Relaxed structures: Fm-3m MgO(100) on R-3m NaRhO2(10-11)

7 cells of MgO(100) on 4 of NaRhO2(10-11), with [013] along [2-31-1]; the film is strained by +4.8% and −0.6% in the plane and −0.9% along its normal. The learned potential PET-MAD placed the film on the substrate, for up to three pairs of terminations. DFT then relaxed up to 6 Å on each side of the interface, with the rest of the substrate held and the rest of the film rigid, and the same atoms of each slab alone.

The interface (63 Mg, 28 Na, 119 O and 28 Rh atoms), relaxed in r2SCAN+rVV10:
238
Lattice="-4.6662 -5.1312 0 7.777 -5.1312 0 0 0 50.4" pbc="T T F"
Na 3.084 -8.265 6.948
Na 1.529 -3.133 6.948
O 1.578 -6.708 7.521
O 0.023 -1.577 7.521
O -1.58 -6.762 7.583
O 4.642 -6.762 7.583
Rh -0.013 -5.72 8.244
Rh 6.208 -5.72 8.244
Rh -3.101 -5.67 8.266
Rh 3.121 -5.67 8.266
O 3.09 -9.572 8.904
O 1.535 -4.441 8.904
O -1.539 -4.498 8.954
O 4.683 -4.498 8.954
Na 1.511 -7.989 9.477
Na 4.709 -8.006 9.501
Na -0.044 -2.858 9.477
Na 3.153 -2.875 9.501
O 0.01 -6.298 10.171
O 3.099 -6.296 10.172
O 6.232 -6.298 10.171
O 1.544 -1.165 10.172
Rh -1.554 -5.156 10.892
Rh 4.667 -5.156 10.892
Rh 1.552 -5.139 10.883
Rh -0.003 -0.007 10.883
O 1.552 -9.11 11.58
O -3.107 -3.979 11.58
O -0.003 -3.979 11.58
O 3.114 -3.979 11.58
Na 0.001 -7.488 12.224
Na 3.111 -7.489 12.215
Na -1.555 -2.357 12.224
Na 1.556 -2.358 12.215
O -1.555 -5.857 12.833
O 1.555 -5.857 12.833
O 4.666 -5.857 12.833
O 0 -0.726 12.833
Rh -3.111 -4.687 13.537
Rh 0 -4.687 13.537
Rh 3.111 -4.687 13.537
Rh 6.222 -4.687 13.537
O 3.111 -8.649 14.241
O -1.555 -3.517 14.241
O 1.555 -3.517 14.241
O 4.666 -3.517 14.241
Na -1.555 -7.017 14.863
Na 1.555 -7.017 14.863
Na 4.666 -7.017 14.863
Na 0 -1.886 14.863
O -3.111 -5.386 15.485
O 0 -5.386 15.485
O 3.111 -5.386 15.485
O 6.222 -5.386 15.485
Rh 3.111 -9.347 16.189
Rh -1.555 -4.216 16.189
Rh 1.555 -4.216 16.189
Rh 4.666 -4.216 16.189
O 1.555 -8.177 16.893
O 4.666 -8.177 16.893
O 0 -3.046 16.893
O 3.111 -3.046 16.893
Na 0 -6.546 17.516
Na 3.111 -6.546 17.516
Na 6.222 -6.546 17.516
Na 1.555 -1.414 17.516
O 3.111 -10.046 18.138
O -1.555 -4.914 18.138
O 1.555 -4.914 18.138
O 4.666 -4.914 18.138
Rh 1.555 -8.876 18.842
Rh -3.111 -3.744 18.842
Rh 0 -3.744 18.842
Rh 3.111 -3.744 18.842
O 0 -7.706 19.546
O 3.111 -7.706 19.546
O -1.555 -2.574 19.546
O 1.555 -2.574 19.546
Na -1.568 -6.084 20.178
Na 1.562 -6.082 20.151
Na 4.672 -6.091 20.18
Na -0.001 -0.965 20.163
O -3.127 -4.451 20.792
O -0.004 -4.449 20.779
O 3.124 -4.434 20.781
O 6.221 -4.434 20.789
Rh 3.109 -8.421 21.531
Rh -1.575 -3.307 21.511
Rh 1.55 -3.306 21.51
Rh 4.679 -3.266 21.492
O 1.572 -7.291 22.246
O 4.669 -7.31 22.294
O -0.006 -2.214 22.286
O 3.109 -2.165 22.272
Na 0.033 -5.624 22.775
Na 3.086 -5.6 22.774
Na 6.322 -5.628 22.812
Na -3.261 -5.649 22.874
O -1.643 -4.065 23.384
O 1.543 -4.09 23.397
O 4.737 -3.946 23.363
O 3.065 -9.087 23.48
Rh 3.069 -2.946 24.129
Rh 4.625 -7.963 24.23
Rh 1.564 -7.804 24.2
Rh -0.057 -2.982 24.187
O -0.029 -6.761 24.711
O 3.163 -6.672 24.722
O -1.526 -1.75 24.734
O 1.514 -1.906 24.775
Na -1.653 -5.446 24.949
Na 4.853 -5.27 24.902
O -0.396 -3.731 26.464
Mg 0.496 -5.625 26.618
O 4.43 -8.201 26.681
Mg 3.32 -6.354 26.748
O 2.513 -4.355 26.708
Mg 1.449 -2.522 26.734
Mg -1.414 -1.848 26.732
O 1.518 -7.474 26.813
Mg 2.5 -9.268 26.896
O 5.314 -5.135 26.931
Mg 4.294 -3.261 26.917
O -1.408 -6.537 26.992
O 0.394 -0.738 26.989
Mg -2.519 -4.842 27.088
Mg 1.521 -7.369 28.931
O 3.393 -6.29 28.881
O 0.554 -5.517 28.875
Mg 5.274 -5.185 28.921
Mg 2.402 -4.432 28.862
Mg -0.435 -3.71 28.928
O 1.382 -2.629 28.929
O -1.493 -1.923 28.906
O 2.544 -9.181 28.968
Mg 4.414 -8.077 28.961
Mg -1.36 -6.622 28.971
O -2.333 -4.744 29.011
O 4.296 -3.323 28.961
Mg 0.35 -0.818 28.977
Mg 2.519 -9.197 31.015
O 4.409 -8.087 31.029
O 1.52 -7.36 31.014
O -1.367 -6.63 31.02
Mg 3.401 -6.264 31.01
Mg 0.537 -5.529 31.008
O 5.295 -5.182 31.003
Mg -2.362 -4.793 31.034
O 2.414 -4.443 31.004
O -0.467 -3.707 31.021
Mg 4.294 -3.343 31.012
Mg 1.412 -2.619 31.013
Mg -1.486 -1.885 31.02
O 0.402 -0.781 31.021
O 2.521 -9.202 33.092
Mg 4.41 -8.103 33.092
Mg 1.521 -7.37 33.092
Mg -1.368 -6.637 33.092
O 3.41 -6.27 33.092
O 0.521 -5.537 33.092
Mg 5.298 -5.171 33.092
O -2.367 -4.804 33.092
Mg 2.41 -4.438 33.092
Mg -0.479 -3.705 33.092
O 4.299 -3.338 33.092
O 1.41 -2.605 33.092
O -1.479 -1.872 33.092
Mg 0.41 -0.772 33.092
Mg 2.521 -9.202 35.167
O 4.41 -8.103 35.167
O 1.521 -7.37 35.167
O -1.368 -6.637 35.167
Mg 3.41 -6.27 35.167
Mg 0.521 -5.537 35.167
O 5.298 -5.171 35.167
Mg -2.367 -4.804 35.167
O 2.41 -4.438 35.167
O -0.479 -3.705 35.167
Mg 4.299 -3.338 35.167
Mg 1.41 -2.605 35.167
Mg -1.479 -1.872 35.167
O 0.41 -0.772 35.167
O 2.521 -9.202 37.241
Mg 4.41 -8.103 37.241
Mg 1.521 -7.37 37.241
Mg -1.368 -6.637 37.241
O 3.41 -6.27 37.241
O 0.521 -5.537 37.241
Mg 5.298 -5.171 37.241
O -2.367 -4.804 37.241
Mg 2.41 -4.438 37.241
Mg -0.479 -3.705 37.241
O 4.299 -3.338 37.241
O 1.41 -2.605 37.241
O -1.479 -1.872 37.241
Mg 0.41 -0.772 37.241
Mg 2.518 -9.204 39.318
O 4.408 -8.103 39.303
O 1.519 -7.37 39.303
O -1.37 -6.637 39.303
Mg 3.407 -6.272 39.318
Mg 0.518 -5.539 39.318
O 5.296 -5.171 39.303
Mg -2.371 -4.806 39.318
O 2.408 -4.438 39.303
O -0.481 -3.705 39.303
Mg 4.295 -3.34 39.318
Mg 1.407 -2.607 39.318
Mg -1.482 -1.873 39.318
O 0.408 -0.773 39.303
O 2.517 -9.203 41.375
Mg 4.411 -8.101 41.393
Mg 1.523 -7.367 41.393
Mg -1.366 -6.635 41.393
O 3.405 -6.271 41.375
O 0.517 -5.538 41.375
Mg 5.3 -5.168 41.393
O -2.372 -4.805 41.375
Mg 2.412 -4.435 41.393
Mg -0.477 -3.702 41.393
O 4.294 -3.339 41.375
O 1.406 -2.606 41.375
O -1.483 -1.873 41.375
Mg 0.412 -0.77 41.393
Mg 2.52 -9.202 43.459
O 4.407 -8.103 43.48
O 1.518 -7.37 43.48
O -1.37 -6.637 43.48
Mg 3.409 -6.27 43.459
Mg 0.52 -5.537 43.459
O 5.296 -5.171 43.48
Mg -2.369 -4.803 43.459
O 2.407 -4.438 43.48
O -0.482 -3.705 43.48
Mg 4.298 -3.337 43.459
Mg 1.409 -2.604 43.459
Mg -1.48 -1.871 43.459
O 0.407 -0.772 43.48

The slab of R-3m NaRhO2(10-11) alone (28 Na, 56 O and 28 Rh atoms), relaxed in r2SCAN+rVV10:
112
Lattice="-4.6662 -5.1312 0 7.777 -5.1312 0 0 0 32" pbc="T T F"
Na 3.084 -8.265 6.757
Na 1.529 -3.133 6.757
O 1.578 -6.708 7.329
O 0.023 -1.577 7.329
O -1.58 -6.762 7.391
O 4.642 -6.762 7.391
Rh -3.101 -5.67 8.074
Rh -0.013 -5.72 8.053
Rh 3.121 -5.67 8.074
Rh 6.208 -5.72 8.053
O 3.09 -9.572 8.713
O 1.535 -4.441 8.713
O -1.539 -4.498 8.763
O 4.683 -4.498 8.763
Na 1.511 -7.989 9.286
Na 4.709 -8.006 9.309
Na -0.044 -2.858 9.286
Na 3.153 -2.875 9.309
O 0.01 -6.298 9.979
O 3.099 -6.296 9.981
O 6.232 -6.298 9.979
O 1.544 -1.165 9.981
Rh -1.554 -5.156 10.7
Rh 4.667 -5.156 10.7
Rh 1.552 -5.139 10.691
Rh -0.003 -0.007 10.691
O 1.552 -9.11 11.388
O -3.107 -3.979 11.389
O -0.003 -3.979 11.388
O 3.114 -3.979 11.389
Na 0.001 -7.488 12.033
Na 3.111 -7.489 12.023
Na -1.555 -2.357 12.033
Na 1.556 -2.358 12.023
O -1.555 -5.857 12.641
O 1.555 -5.857 12.641
O 4.666 -5.857 12.641
O 0 -0.726 12.641
Rh -3.111 -4.687 13.345
Rh 0 -4.687 13.345
Rh 3.111 -4.687 13.345
Rh 6.222 -4.687 13.345
O 3.111 -8.649 14.049
O -1.555 -3.517 14.049
O 1.555 -3.517 14.049
O 4.666 -3.517 14.049
Na -1.555 -7.017 14.671
Na 1.555 -7.017 14.671
Na 4.666 -7.017 14.671
Na 0 -1.886 14.671
O -3.111 -5.386 15.294
O 0 -5.386 15.294
O 3.111 -5.386 15.294
O 6.222 -5.386 15.294
Rh 3.111 -9.347 15.998
Rh -1.555 -4.216 15.998
Rh 1.555 -4.216 15.998
Rh 4.666 -4.216 15.998
O 1.555 -8.177 16.702
O 4.666 -8.177 16.702
O 0 -3.046 16.702
O 3.111 -3.046 16.702
Na 0 -6.546 17.324
Na 3.111 -6.546 17.324
Na 6.222 -6.546 17.324
Na 1.555 -1.414 17.324
O 3.111 -10.046 17.946
O -1.555 -4.914 17.946
O 1.555 -4.914 17.946
O 4.666 -4.914 17.946
Rh 1.555 -8.876 18.65
Rh -3.111 -3.744 18.65
Rh 0 -3.744 18.65
Rh 3.111 -3.744 18.65
O 0 -7.706 19.354
O 3.111 -7.706 19.354
O -1.555 -2.574 19.354
O 1.555 -2.574 19.354
Na -1.554 -6.071 19.996
Na 1.555 -6.072 19.984
Na 4.667 -6.071 19.996
Na -0.001 -0.941 19.984
O -3.114 -4.432 20.607
O 0.004 -4.433 20.608
O 3.107 -4.432 20.607
O 6.226 -4.433 20.608
Rh 3.109 -8.398 21.31
Rh -1.553 -3.283 21.316
Rh 1.554 -3.267 21.31
Rh 4.668 -3.283 21.316
O 1.546 -7.278 22.04
O 4.677 -7.281 22.041
O -0.01 -2.146 22.04
O 3.122 -2.15 22.041
Na -3.158 -5.553 22.726
Na 3.064 -5.553 22.726
Na 0.048 -5.573 22.756
Na 6.269 -5.573 22.756
O 3.094 -9.06 23.226
O 1.539 -3.929 23.226
O -1.539 -3.983 23.257
O 4.682 -3.983 23.257
Rh 4.655 -7.895 23.946
Rh 3.1 -2.764 23.946
Rh 1.566 -7.855 23.961
Rh 0.01 -2.724 23.961
O 3.136 -6.827 24.624
O 1.581 -1.696 24.624
O -0.027 -6.871 24.686
O -1.582 -1.74 24.686
Na -1.545 -5.283 25.254
Na 4.677 -5.283 25.254

The strained slab of Fm-3m MgO(100) alone (63 Mg and 63 O atoms), relaxed in r2SCAN+rVV10:
126
Lattice="-4.6662 -5.1312 0 7.777 -5.1312 0 0 0 30.24" pbc="T T F"
Mg 2.519 -9.209 6.833
O 4.408 -8.109 6.79
O 1.519 -7.376 6.79
O -1.37 -6.643 6.79
Mg 3.408 -6.277 6.833
Mg 0.519 -5.543 6.833
O 5.297 -5.177 6.79
Mg -2.369 -4.811 6.833
O 2.408 -4.444 6.79
O -0.481 -3.711 6.79
Mg 4.297 -3.344 6.833
Mg 1.408 -2.611 6.833
Mg -1.48 -1.878 6.833
O 0.408 -0.779 6.79
O 2.519 -9.209 8.895
Mg 4.408 -8.109 8.887
Mg 1.519 -7.376 8.887
Mg -1.369 -6.643 8.887
O 3.408 -6.277 8.895
O 0.519 -5.544 8.895
Mg 5.297 -5.177 8.887
O -2.369 -4.811 8.895
Mg 2.408 -4.444 8.887
Mg -0.481 -3.711 8.887
O 4.297 -3.345 8.895
O 1.408 -2.611 8.895
O -1.481 -1.879 8.895
Mg 0.408 -0.779 8.887
Mg 2.519 -9.209 10.969
O 4.408 -8.109 10.968
O 1.519 -7.376 10.968
O -1.369 -6.643 10.968
Mg 3.408 -6.277 10.969
Mg 0.519 -5.544 10.969
O 5.297 -5.177 10.968
Mg -2.369 -4.811 10.969
O 2.408 -4.444 10.968
O -0.48 -3.711 10.968
Mg 4.297 -3.345 10.969
Mg 1.408 -2.611 10.969
Mg -1.48 -1.878 10.969
O 0.408 -0.779 10.968
O 2.519 -9.209 13.046
Mg 4.408 -8.109 13.046
Mg 1.52 -7.376 13.046
Mg -1.369 -6.643 13.046
O 3.408 -6.277 13.046
O 0.52 -5.544 13.046
Mg 5.297 -5.177 13.046
O -2.369 -4.811 13.046
Mg 2.408 -4.444 13.046
Mg -0.48 -3.711 13.046
O 4.297 -3.345 13.046
O 1.409 -2.611 13.046
O -1.48 -1.879 13.046
Mg 0.409 -0.779 13.046
Mg 2.519 -9.209 15.12
O 4.408 -8.109 15.12
O 1.52 -7.376 15.12
O -1.369 -6.643 15.12
Mg 3.408 -6.277 15.12
Mg 0.52 -5.544 15.12
O 5.297 -5.177 15.12
Mg -2.369 -4.811 15.12
O 2.408 -4.444 15.12
O -0.48 -3.711 15.12
Mg 4.297 -3.345 15.12
Mg 1.409 -2.611 15.12
Mg -1.48 -1.879 15.12
O 0.409 -0.779 15.12
O 2.519 -9.209 17.194
Mg 4.408 -8.109 17.194
Mg 1.52 -7.376 17.194
Mg -1.369 -6.643 17.194
O 3.408 -6.277 17.194
O 0.52 -5.544 17.194
Mg 5.297 -5.177 17.194
O -2.369 -4.811 17.194
Mg 2.408 -4.444 17.194
Mg -0.48 -3.711 17.194
O 4.297 -3.345 17.194
O 1.409 -2.611 17.194
O -1.48 -1.879 17.194
Mg 0.409 -0.779 17.194
Mg 2.516 -9.21 19.271
O 4.406 -8.11 19.256
O 1.518 -7.377 19.256
O -1.371 -6.644 19.256
Mg 3.405 -6.278 19.271
Mg 0.516 -5.545 19.271
O 5.295 -5.177 19.256
Mg -2.372 -4.812 19.271
O 2.406 -4.444 19.256
O -0.482 -3.711 19.256
Mg 4.294 -3.346 19.271
Mg 1.405 -2.613 19.271
Mg -1.483 -1.88 19.271
O 0.406 -0.779 19.256
O 2.515 -9.21 21.328
Mg 4.41 -8.107 21.346
Mg 1.521 -7.374 21.346
Mg -1.367 -6.641 21.346
O 3.404 -6.277 21.328
O 0.515 -5.544 21.328
Mg 5.299 -5.175 21.346
O -2.373 -4.811 21.328
Mg 2.41 -4.442 21.346
Mg -0.479 -3.709 21.346
O 4.293 -3.345 21.328
O 1.404 -2.612 21.328
O -1.485 -1.879 21.328
Mg 0.41 -0.777 21.346
Mg 2.518 -9.208 23.412
O 4.405 -8.109 23.433
O 1.517 -7.376 23.433
O -1.372 -6.643 23.433
Mg 3.407 -6.276 23.412
Mg 0.519 -5.543 23.412
O 5.294 -5.177 23.433
Mg -2.37 -4.81 23.412
O 2.406 -4.444 23.433
O -0.483 -3.711 23.433
Mg 4.296 -3.344 23.412
Mg 1.407 -2.611 23.412
Mg -1.481 -1.878 23.412
O 0.406 -0.779 23.433
